Relaxed structures: P63/mmc Hf(0001) on Fm-3m Na2Te(111)

19 cells of Hf(0001) on 7 of Na2Te(111), with [8-1-70] along [2-31]; the film is strained by −2.6% and −2.6% in the plane and +1.0% along its normal. The learned potential PET-MAD placed the film on the substrate, for up to three pairs of terminations. DFT then relaxed up to 6 Å on each side of the interface, with the rest of the substrate held and the rest of the film rigid, and the same atoms of each slab alone.

The interface (Hf95Na70Te35), relaxed in r2SCAN+rVV10:
200
Lattice="-2.5539 13.2704 0 -10.2155 -8.8469 0 0 0 44.8" pbc="T T F"
Na -10.213 -2.946 6.958
Na -5.106 -2.946 6.958
Na -7.659 1.477 6.958
Na -2.552 1.477 6.958
Na -10.213 5.901 6.958
Na -5.106 5.901 6.958
Na -2.552 10.324 6.958
Te -10.211 -5.896 7.828
Te -7.657 -1.472 7.828
Te -2.55 -1.472 7.828
Te -10.211 2.951 7.828
Te -5.104 2.951 7.828
Te -7.657 7.375 7.828
Te -2.55 7.375 7.828
Na -10.208 -8.841 8.928
Na -7.655 -4.418 8.928
Na -10.208 0.006 8.928
Na -5.101 0.006 8.928
Na -7.655 4.429 8.928
Na -2.547 4.429 8.928
Na -5.101 8.853 8.928
Na -10.22 -5.901 10.991
Na -7.666 -1.478 10.991
Na -2.558 -1.478 10.991
Na -10.22 2.946 10.991
Na -5.112 2.946 10.991
Na -7.666 7.369 10.991
Na -2.558 7.369 10.991
Te -7.662 -4.423 12.039
Te -10.216 0 12.039
Te -5.108 0 12.039
Te 0 0 12.039
Te -7.662 4.423 12.039
Te -2.554 4.423 12.039
Te -5.108 8.847 12.039
Na -10.216 -2.949 13.082
Na -5.108 -2.949 13.082
Na -7.662 1.475 13.082
Na -2.554 1.474 13.082
Na -10.216 5.898 13.082
Na -5.108 5.898 13.082
Na -2.554 10.321 13.082
Na -7.662 -4.423 15.167
Na -10.216 0 15.167
Na -5.108 0 15.167
Na 0 0 15.167
Na -7.662 4.423 15.167
Na -2.554 4.423 15.167
Na -5.108 8.847 15.167
Te -10.216 -2.949 16.21
Te -5.108 -2.949 16.21
Te -7.662 1.475 16.21
Te -2.554 1.474 16.21
Te -10.216 5.898 16.21
Te -5.108 5.898 16.21
Te -2.554 10.321 16.21
Na -10.216 -5.898 17.252
Na -7.662 -1.474 17.252
Na -2.554 -1.475 17.252
Na -10.216 2.949 17.252
Na -5.108 2.949 17.252
Na -7.662 7.372 17.252
Na -2.554 7.372 17.252
Na -10.216 -2.949 19.337
Na -5.108 -2.949 19.337
Na -7.662 1.475 19.337
Na -2.554 1.474 19.337
Na -10.216 5.898 19.337
Na -5.108 5.898 19.337
Na -2.554 10.321 19.337
Te -10.216 -5.898 20.38
Te -7.662 -1.474 20.38
Te -2.554 -1.475 20.38
Te -10.216 2.949 20.38
Te -5.108 2.949 20.38
Te -7.662 7.372 20.38
Te -2.554 7.372 20.38
Na -7.675 -4.427 21.272
Na -10.205 0.002 21.276
Na -5.092 -0.021 21.335
Na -2.557 4.43 21.317
Na -7.668 4.415 21.47
Na -5.109 8.862 21.459
Na -2.561 13.256 21.474
Na -7.651 -1.513 23.41
Na -10.282 -5.929 23.51
Na -5.132 2.902 23.529
Na -2.523 7.38 23.463
Na -10.21 2.946 23.613
Na -7.683 7.384 23.551
Na -2.503 -1.506 23.657
Te -7.773 -4.431 24.273
Te -10.128 -0.016 24.281
Te -5.078 -0.118 24.366
Te -2.574 4.466 24.353
Te -5.101 8.832 24.698
Te -7.693 4.397 24.784
Te -12.76 4.398 24.919
Na -5.122 5.866 24.857
Na -10.21 5.965 24.936
Na -5.239 -3.039 25.037
Na -7.578 1.385 25.037
Na -2.46 10.19 25.022
Na -10.25 -2.913 25.127
Na -2.643 1.539 25.056
Hf -8.027 -4.773 27.306
Hf -9.846 0.247 27.304
Hf -4.529 -0.744 27.392
Hf -3.09 5.065 27.38
Hf -4.86 10.361 27.644
Hf -9.099 3.208 27.712
Hf -6.029 4.255 27.705
Hf -1.632 0.012 27.754
Hf -0.775 3.134 27.835
Hf -11.364 5.531 27.839
Hf -8.405 6.41 27.775
Hf -5.341 7.219 27.788
Hf -7.488 -1.783 27.891
Hf -11.991 2.372 27.886
Hf -2.462 8.144 27.86
Hf -5.201 -3.877 28.015
Hf -6.852 1.175 28.035
Hf -3.867 2.148 27.962
Hf -10.384 -2.732 28.117
Hf -7.854 4.609 30.119
Hf -7.548 -6.484 30.206
Hf -3.932 -2.524 30.235
Hf -3.308 0.411 30.243
Hf -11.459 0.621 30.224
Hf -0.383 1.338 30.218
Hf -2.566 3.521 30.234
Hf -10.79 3.761 30.233
Hf -4.863 5.521 30.202
Hf -4.258 8.648 30.195
Hf -3.543 11.596 30.223
Hf -9.81 -4.53 30.315
Hf -7.002 -3.515 30.287
Hf -9.156 -1.312 30.32
Hf -6.177 -0.545 30.28
Hf -8.63 1.617 30.252
Hf -5.612 2.584 30.321
Hf -2.037 6.474 30.307
Hf -7.13 7.598 30.271
Hf -8.136 -4.832 32.846
Hf -5.179 -3.901 32.846
Hf -10.421 -2.737 32.846
Hf -7.464 -1.805 32.846
Hf -4.507 -0.874 32.846
Hf -1.55 0.057 32.846
Hf -9.749 0.29 32.846
Hf -6.792 1.221 32.846
Hf -3.835 2.152 32.846
Hf -12.034 2.385 32.846
Hf -0.878 3.084 32.846
Hf -9.077 3.316 32.846
Hf -6.12 4.248 32.846
Hf -3.163 5.179 32.846
Hf -11.362 5.412 32.846
Hf -8.405 6.343 32.846
Hf -5.448 7.274 32.846
Hf -2.491 8.206 32.846
Hf -4.776 10.301 32.846
Hf -7.6 -6.543 35.424
Hf -9.885 -4.448 35.424
Hf -6.928 -3.517 35.424
Hf -3.971 -2.586 35.424
Hf -9.213 -1.421 35.424
Hf -6.256 -0.49 35.424
Hf -3.299 0.441 35.424
Hf -11.498 0.674 35.424
Hf -0.342 1.372 35.424
Hf -8.541 1.605 35.424
Hf -5.584 2.536 35.424
Hf -2.627 3.468 35.424
Hf -10.826 3.7 35.424
Hf -7.869 4.632 35.424
Hf -4.912 5.563 35.424
Hf -1.954 6.494 35.424
Hf -7.197 7.658 35.424
Hf -4.24 8.589 35.424
Hf -3.567 11.616 35.424
Hf -8.136 -4.838 37.883
Hf -5.179 -3.907 37.883
Hf -10.421 -2.743 37.883
Hf -7.464 -1.811 37.883
Hf -4.507 -0.88 37.883
Hf -1.55 0.051 37.883
Hf -9.749 0.284 37.883
Hf -6.792 1.215 37.883
Hf -3.835 2.147 37.883
Hf -12.034 2.379 37.883
Hf -0.878 3.078 37.883
Hf -9.077 3.311 37.883
Hf -6.12 4.242 37.883
Hf -3.163 5.173 37.883
Hf -11.362 5.406 37.883
Hf -8.405 6.337 37.883
Hf -5.448 7.268 37.883
Hf -2.491 8.2 37.883
Hf -4.776 10.295 37.883

The strained slab of P63/mmc Hf(0001) alone (Hf95), relaxed in r2SCAN+rVV10:
95
Lattice="-2.5539 13.2704 0 -10.2155 -8.8469 0 0 0 24" pbc="T T F"
Hf -8.12 -4.849 6.984
Hf -5.163 -3.919 6.986
Hf -10.405 -2.755 6.985
Hf -7.448 -1.823 6.985
Hf -4.49 -0.892 6.984
Hf -1.533 0.039 6.985
Hf -9.733 0.272 6.984
Hf -6.775 1.203 6.985
Hf -3.819 2.135 6.985
Hf -12.018 2.367 6.985
Hf -0.861 3.066 6.985
Hf -9.06 3.298 6.985
Hf -6.103 4.23 6.984
Hf -3.147 5.161 6.985
Hf -11.346 5.394 6.986
Hf -8.388 6.325 6.985
Hf -5.432 7.257 6.985
Hf -2.474 8.188 6.985
Hf -4.759 10.283 6.985
Hf -7.579 -6.556 9.383
Hf -9.864 -4.46 9.384
Hf -6.907 -3.529 9.384
Hf -3.95 -2.598 9.384
Hf -9.193 -1.434 9.383
Hf -6.235 -0.503 9.384
Hf -3.278 0.428 9.383
Hf -11.477 0.662 9.384
Hf -0.321 1.36 9.384
Hf -8.52 1.592 9.384
Hf -5.563 2.524 9.384
Hf -2.606 3.455 9.384
Hf -10.805 3.688 9.384
Hf -7.848 4.619 9.384
Hf -4.891 5.55 9.383
Hf -1.934 6.482 9.383
Hf -7.176 7.646 9.384
Hf -4.219 8.577 9.384
Hf -3.546 11.604 9.384
Hf -8.125 -4.847 12.002
Hf -5.168 -3.916 12.002
Hf -10.41 -2.752 12.002
Hf -7.453 -1.821 12.002
Hf -4.496 -0.89 12.002
Hf -1.539 0.042 12.002
Hf -9.738 0.275 12.002
Hf -6.781 1.206 12.002
Hf -3.824 2.137 12.002
Hf -12.023 2.37 12.002
Hf -0.867 3.068 12.002
Hf -9.066 3.301 12.002
Hf -6.109 4.232 12.002
Hf -3.152 5.164 12.002
Hf -11.351 5.396 12.002
Hf -8.394 6.328 12.002
Hf -5.437 7.259 12.002
Hf -2.48 8.19 12.002
Hf -4.765 10.286 12.002
Hf -7.589 -6.559 14.58
Hf -9.874 -4.464 14.58
Hf -6.917 -3.532 14.58
Hf -3.96 -2.601 14.58
Hf -9.202 -1.437 14.58
Hf -6.245 -0.506 14.58
Hf -3.288 0.426 14.58
Hf -11.487 0.658 14.58
Hf -0.331 1.357 14.58
Hf -8.53 1.59 14.58
Hf -5.573 2.521 14.58
Hf -2.616 3.452 14.58
Hf -10.815 3.685 14.58
Hf -7.858 4.616 14.58
Hf -4.901 5.548 14.58
Hf -1.944 6.479 14.58
Hf -7.186 7.643 14.58
Hf -4.229 8.574 14.58
Hf -3.557 11.601 14.58
Hf -8.125 -4.853 17.039
Hf -5.168 -3.922 17.039
Hf -10.41 -2.758 17.039
Hf -7.453 -1.827 17.039
Hf -4.496 -0.895 17.039
Hf -1.539 0.036 17.039
Hf -9.738 0.269 17.039
Hf -6.781 1.2 17.039
Hf -3.824 2.131 17.039
Hf -12.023 2.364 17.039
Hf -0.867 3.062 17.039
Hf -9.066 3.295 17.039
Hf -6.109 4.226 17.039
Hf -3.152 5.158 17.039
Hf -11.351 5.39 17.039
Hf -8.394 6.322 17.039
Hf -5.437 7.253 17.039
Hf -2.48 8.184 17.039
Hf -4.765 10.28 17.039
